Relaxed crystal structures

CaCdTe2 (Pna21), relaxed in r2SCAN+rVV10:
{"group": "Pna2_1", "cell": {"a": 6.306, "b": 12.195, "c": 6.285}, "sites": [["Cd", "4a", 0.0378, 0.1248, 0], ["Ca", "4a", 0.0016, 0.625, -0.0282], ["Te", "4a", -0.0009, 0.1155, 0.4748], ["Te", "4a", -0.0077, 0.6345, 0.471]]}

MgCdTe2 (R32), relaxed in r2SCAN+rVV10:
{"group": "R32", "cell": {"a": 11.278, "c": 13.862}, "sites": [["Cd", "9d", 0.7496, 0, 0], ["Mg", "9e", 0.2504, 0, 0.5], ["Te", "9d", 0.2537, 0, 0], ["Te", "9e", 0.7533, 0, 0.5]]}

CaCdTe2 (R-3m), relaxed in r2SCAN+rVV10:
{"group": "R-3m", "cell": {"a": 4.789, "c": 25.004}, "sites": [["Cd", "3a", 0, 0, 0], ["Ca", "3b", 0, 0, 0.5], ["Te", "6c", 0, 0, 0.1044]]}
